Relaxed surfaces of KBaP (P-62m)

Miller indices refer to the conventional cell with roughly a = 8.4 Å, c = 4.9 Å. A slab's termination, or an adsorbate's site, needn't be the most stable one. Unless it was free, the lattice is the bulk crystal's, which may come from another functional.

A (10-10) slab (6 Ba, 6 K and 6 P atoms), relaxed in r2SCAN:
18
Lattice="4.8609 0 0 0 8.3828 0 0 0 28.9604" pbc="T T F"
Ba 2.43 1.946 8.1
K 0 5.446 8.513
P 0 0.211 8.793
P 2.43 4.266 10.528
Ba 2.43 7.531 10.862
K 0 2.27 11.116
K 0 5.261 12.44
P 0 8.329 13.458
Ba 2.43 2.464 13.886
Ba 2.43 6.655 15.074
P 0 4.137 15.502
K 0 1.07 16.521
K 0 6.461 17.844
Ba 2.43 3.339 18.099
P 2.43 0.074 18.433
P 0 4.402 20.168
K 0 1.255 20.448
Ba 2.43 6.137 20.86

A (10-11) slab (18 Ba, 18 K and 18 P atoms), relaxed in r2SCAN with the first 20 atoms held:
54
Lattice="9.6902 0 0 2.4384 15.1161 0 0 0 27.9173" pbc="T T F"
K 9.402 6.852 11.939
K 5.776 14.411 11.939
Ba 6.605 1.279 12.317
Ba 2.979 8.837 12.317
K 0.639 1.46 12.941
K 6.703 9.018 12.941
P 8.503 4.079 13.285
P 4.877 11.637 13.285
P 3.658 1.755 13.959
Ba 2.184 4.826 13.959
P 9.722 9.313 13.959
Ba 8.248 12.384 13.959
P 4.877 6.988 14.632
P 10.941 14.546 14.632
K 5.776 3.925 14.976
K 2.151 11.483 14.976
Ba 8.248 6.717 15.6
Ba 4.622 14.275 15.6
K 5.776 0.464 15.978
K 2.151 8.022 15.978
K 2.988 12.819 7.636
K 4.606 7.589 8.369
K 7.979 0.375 8.541
Ba 4.376 0.389 8.712
Ba 10.455 7.923 8.679
P 2.747 10.325 9.435
P 6.206 2.81 9.568
P 1.245 0.353 9.685
P 7.371 8.12 9.829
Ba 9.17 3.694 10.121
Ba 5.795 11.046 10.155
K 3.145 3.017 10.61
P 2.387 6.052 10.579
K 9.396 10.581 10.638
P 8.475 13.568 10.56
Ba 5.76 5.583 11.345
Ba 2.21 13.12 11.497
Ba 9.259 2.569 16.403
Ba 5.697 9.995 16.452
P 1.21 5.267 17.165
K 3.219 2.856 17.442
P 7.184 12.81 17.362
K 9.366 10.469 17.692
Ba 4.629 6.505 17.777
Ba 10.567 14.587 17.99
P 6.46 2.224 18.284
P 1.349 0.378 18.369
P 7.537 7.763 18.483
P 3.176 9.386 18.558
K 4.127 12.396 19.195
Ba 4.277 0.053 19.356
Ba 10.52 7.345 19.366
K 8.131 4.491 19.505
K 5.776 9.258 20.499

A (11-21) slab (12 Ba, 12 K and 12 P atoms), relaxed in r2SCAN with the first 18 atoms held:
36
Lattice="9.6902 0 0 -1.1875 9.6172 0 0 0 26.9219" pbc="T T F"
K 1.539 1.74 11.074
P 3.658 4.137 11.086
Ba 7.57 8.562 11.68
K 6.676 4.832 11.886
K 3.977 7.218 11.886
Ba 5.131 1.349 12.376
Ba 0.71 5.258 12.376
P 8.503 2.31 12.673
P 1.251 8.722 12.673
K 3.977 4.498 14.249
P 6.096 6.895 14.26
Ba 1.505 1.703 14.855
K 7.603 0.359 15.06
K -0.576 7.59 15.06
Ba 7.57 4.107 15.551
Ba 3.149 8.016 15.551
P 4.877 1.863 15.848
P 1.251 5.068 15.848
K 7.52 8.505 7.252
P 0.904 1.023 8.23
K 4.057 1.717 8.215
K 1.207 4.237 8.215
Ba 5.354 6.055 8.886
Ba 7.99 2.232 9.472
P 8.428 5.959 9.482
Ba 1.236 8.204 9.472
P 4.881 9.095 9.482
P 0.197 0.223 17.39
Ba 4.448 5.031 17.565
Ba 6.847 1.053 18.392
Ba 0.206 6.924 18.392
K 3.116 0.852 18.6
K 0.464 3.197 18.6
P 7.272 4.354 18.746
P 3.43 7.751 18.746
K 5.903 6.677 20.52

A (20-21) slab (12 Ba, 12 K and 12 P atoms), relaxed in r2SCAN with the first 15 atoms held:
36
Lattice="8.3828 0 0 4.1914 12.1333 0 0 0 26.524" pbc="T T F"
Ba 1.703 0.182 11.718
P 4.191 9.238 11.778
K 7.343 2.817 12.252
Ba 4.976 5.842 12.263
P 8.383 5.842 12.263
K 7.343 8.867 12.274
P 4.191 2.447 12.747
Ba 10.086 11.502 12.807
K 10.463 7.79 13.717
Ba 1.703 4.077 14.627
P 8.383 0.999 14.686
K 3.151 0.629 15.182
K 7.343 6.712 15.16
Ba 4.976 9.737 15.171
P 8.383 9.737 15.171
K 2.023 0.446 7.622
K 7.342 4.623 8.517
K 11.082 10.955 8.788
P 4.265 5.654 9.154
Ba 5.844 8.417 9.291
P 8.11 1.584 9.466
Ba 4.973 2.031 9.738
P 8.108 10.806 9.758
Ba 10.291 7.566 10.163
K 1.912 3.836 10.538
P 4.135 6.234 15.495
Ba 5.621 3.334 15.883
K 10.276 11.654 17.136
Ba 10.193 7.765 17.227
P 8.286 4.936 17.487
Ba 8.943 1.778 17.704
P 3.642 1.968 17.897
Ba 5.615 6.674 18.247
P 4.239 9.5 18.203
K 7.055 10.944 18.783
K 2.421 4.376 19.427
